Relaxed structures: Pt2Ga3 with Au on 4 of 8 Pt sites and Sn on 1 of 12 Ga sites

The cell and atoms relaxed within their starting symmetry. The learned potential PET-MAD chose the sites of any additives.

The crystal (Au4Ga11Pt4Sn), relaxed in r2SCAN:
20
Lattice="7.0287 -0.1731 -0.2807 -1.605 6.8904 -0.0246 -3.0254 -3.4516 7.6944" pbc="T T T"
Ga 4.941 6.479 0.059
Ga 2.611 0.961 0.694
Au 2.582 5.805 1.133
Ga -1.227 3.728 1.272
Pt 0.387 1.836 1.603
Pt 3.46 3.063 1.923
Au 1.285 -0.901 2.24
Ga 5.026 1.114 2.358
Ga 1.257 4.032 2.736
Ga -1.111 -1.498 3.392
Sn 0.79 1.302 4.146
Ga 3.88 2.634 4.476
Ga 1.659 -1.419 4.906
Au -1.661 0.787 5.308
Pt 1.661 3.594 5.315
Pt -0.7 -1.903 5.836
Au 2.612 0.86 6.2
Ga -0.716 3.073 6.301
Ga -2.917 -1.04 6.813
Ga 0.165 0.149 7.179
